Relaxed structures from a DFT study of one impact of a neutral 15 eV Ar atom on bare monoclinic HfO2(-111); incident along the normal, aimed at a point 0.1 Å from the highest Hf atom, on a line that passes 1.69 Å from O at the top and 0.10 Å from Hf 0.9 Å below the top

They can include metastable forms, forms that only their symmetry keeps from distorting, and reference structures, such as a clean host or a free molecule. Many lattices were held, and may come from another functional. Learned potentials proposed many of the starting structures, and made any amorphous part.

A slab after an impact (48 Hf and 96 O atoms), relaxed in r2SCAN with the first 27 atoms held:
144
Lattice="11.8704 0 0 -4.9449 11.0328 0 0 0 26" pbc="T T F"
O 7.925 3.174 2
O 2.319 6.852 2
O -3.286 10.529 2
O 10.59 0.416 2.448
O 4.985 4.093 2.448
O -0.62 7.771 2.448
O 4.385 0.5 2.553
O -1.22 4.177 2.553
O 5.045 7.855 2.553
O 8.164 0.628 2.949
Hf 9.442 2.306 2.904
O 2.559 4.306 2.949
Hf 3.837 5.984 2.904
O -3.046 7.983 2.949
Hf -1.768 9.662 2.904
O 1.771 1.988 3.136
O 8.036 5.665 3.136
O 2.431 9.343 3.136
Hf 3.791 2.556 3.16
Hf -1.815 6.234 3.16
Hf 4.451 9.911 3.16
Hf 6.25 0.095 3.445
Hf 0.579 0.316 3.425
Hf 0.645 3.773 3.445
Hf 6.844 3.994 3.425
Hf 6.911 7.45 3.445
Hf 1.239 7.671 3.425
O 5.831 2.097 3.948
O 0.225 5.774 3.947
O 6.491 9.452 3.947
O -0.575 2.204 4.155
O 5.69 5.881 4.154
O 0.084 9.559 4.154
O 8.523 3.064 4.498
O 2.917 6.741 4.498
O -2.687 10.42 4.498
O 3.726 2.896 5.129
O -1.879 6.574 5.128
O 4.386 10.253 5.128
O 6.639 0.158 5.505
O 1.034 3.835 5.505
O 7.3 7.513 5.505
O 0.235 0.268 5.74
O 6.5 3.946 5.74
O 0.895 7.623 5.74
Hf 5.48 2.022 6.062
Hf -0.125 5.699 6.062
Hf 6.14 9.377 6.062
O 4.216 0.41 6.237
O -1.389 4.088 6.237
O 4.875 7.765 6.233
Hf -0.276 2.244 6.286
Hf 5.988 5.923 6.284
Hf 0.383 9.6 6.285
Hf 8.532 3.489 6.493
Hf 2.927 7.166 6.493
Hf -2.679 10.844 6.494
O 9.656 1.668 6.588
O 4.051 5.345 6.587
O -1.555 9.024 6.584
Hf 8.389 0.091 6.768
Hf 2.784 3.768 6.769
Hf -2.821 7.445 6.768
O 1.788 1.817 7.072
O 8.052 5.494 7.071
O 2.446 9.171 7.072
O 7.231 1.92 7.286
O 1.627 5.598 7.286
O -3.978 9.273 7.284
O 4.468 2.847 7.632
O -1.137 6.524 7.631
O 5.124 10.197 7.631
O -0.235 2.663 8.326
O 6.028 6.339 8.324
O 0.423 10.014 8.325
O 8.865 3.583 8.687
O 3.26 7.259 8.687
O -2.343 10.938 8.687
O 8.046 0.01 8.903
O 2.441 3.688 8.904
O -3.164 7.366 8.902
Hf 1.445 1.733 9.195
Hf 7.71 5.411 9.194
Hf 2.105 9.089 9.194
O 0.176 0.155 9.35
O 6.442 3.833 9.357
O 0.839 7.511 9.361
Hf 7.568 2.015 9.482
Hf 1.962 5.692 9.483
Hf -3.643 9.369 9.479
O 5.623 1.416 9.749
Hf 4.508 3.265 9.673
O 0.018 5.094 9.749
Hf -1.096 6.942 9.672
Hf 5.168 10.621 9.671
O 6.283 8.772 9.751
Hf -1.25 3.482 9.891
Hf 5.016 7.159 9.891
Hf -0.589 10.837 9.892
O 9.601 1.562 10.211
O 3.995 5.239 10.213
O -1.609 8.916 10.212
O 3.199 1.67 10.441
O 9.466 5.35 10.438
O 3.861 9.026 10.438
O 0.499 2.592 10.829
O 6.766 6.274 10.826
O 1.16 9.95 10.829
O 7.584 2.455 11.475
O 1.98 6.131 11.476
O -3.625 9.816 11.471
O 4.811 3.312 11.797
O -0.794 6.99 11.796
O 5.472 10.668 11.794
O 10.273 3.408 11.999
O 4.668 7.086 11.999
O -0.935 10.764 12
Hf 9.265 1.52 12.542
Hf 3.586 1.737 12.497
Hf 3.659 5.197 12.542
Hf -2.018 5.414 12.495
Hf -1.944 8.875 12.536
Hf 4.248 9.093 12.494
Hf 0.441 2.95 12.794
O 2.462 3.525 12.809
Hf 6.707 6.627 12.792
O -3.143 7.202 12.804
Hf 1.102 10.305 12.793
O 3.122 10.88 12.807
O 1.679 1.204 13.021
O 7.943 4.88 13.012
O 2.337 8.558 13.013
Hf 6.654 3.204 13.074
Hf 1.05 6.882 13.073
Hf -4.553 10.559 13.071
O 5.444 1.336 13.408
O -0.161 5.012 13.408
O 6.106 8.691 13.407
O 11.118 1.415 13.533
O 5.514 5.093 13.534
O -0.091 8.772 13.533
O 8.174 2.328 13.973
O 2.568 6.004 13.973
O -3.036 9.68 13.97
